Relaxed structures: Cc Ga2S3(010) on R-3m CuInO2(11-20)

1 cell of Ga2S3(010) on 2 of CuInO2(11-20), with [001] along [2-201]; the film is strained by +2.9% and −3.9% in the plane and +0.4% along its normal. The learned potential PET-MAD placed the film on the substrate, for up to three pairs of terminations. DFT then relaxed up to 6 Å on each side of the interface, with the rest of the substrate held and the rest of the film rigid, and the same atoms of each slab alone.

The strained slab of Cc Ga2S3(010) alone (24 Ga and 36 S atoms), relaxed in r2SCAN+rVV10:
60
Lattice="-3.8097 5.786 0 -7.6194 -5.786 0 0 0 35.84" pbc="T T F"
S -3.386 0.577 7.09
Ga -4.604 2.13 7.913
S -4.556 4.135 8.729
Ga -3.73 -0.022 9.293
S -4.153 -2.25 9.378
S -5.856 0.933 9.555
Ga -5.845 3.101 10.273
S -9.793 0.692 10.46
S -2.128 0.957 10.469
Ga -5.625 -3.024 10.918
S -6.376 -1.617 12.365
Ga -2.186 0.128 12.495
S -6.003 3.595 12.501
S -9.944 -2.142 12.552
Ga -9.872 0.143 12.622
Ga -7.928 -2.717 13.525
S -4.161 0.69 13.618
S -7.993 -4.988 13.749
S -8.101 1 13.661
Ga -4.136 2.964 13.756
S -4.231 -2.095 15.748
Ga -8.004 0.138 15.681
S -8.018 -2.148 15.777
S -4.219 3.852 15.766
Ga -4.129 0.191 15.877
Ga -6.035 3.086 16.743
S -9.924 0.744 16.843
Ga -6.099 -2.758 16.943
S -6.133 0.801 16.871
S -2.313 0.959 16.855
Ga -2.29 0.138 18.896
S -9.945 -2.095 18.964
S -6.124 -1.934 18.982
S -6.113 3.638 18.993
Ga -9.843 0.191 19.093
Ga -7.94 -2.7 19.959
S -8.038 -4.985 20.087
S -4.21 0.744 20.059
S -8.028 0.959 20.071
Ga -4.194 3.028 20.159
S -4.186 -2.099 22.086
Ga -7.952 0.074 22.08
S -7.978 -2.203 22.223
S -4.291 3.882 22.184
Ga -4.116 0.177 22.305
Ga -6.067 3.026 23.215
Ga -6.005 -2.764 23.34
S -9.819 0.702 23.328
S -6.135 0.74 23.29
S -2.558 1.27 23.465
Ga -1.81 -0.138 24.919
S -5.929 -1.954 25.372
S -6.005 3.58 25.377
Ga -9.652 0.213 25.552
S -9.658 -1.967 26.238
S -7.958 -5.154 26.462
Ga -7.543 -2.925 26.531
S -8.366 1.229 27.11
Ga -8.433 -0.781 27.907
S -7.233 -2.341 28.752
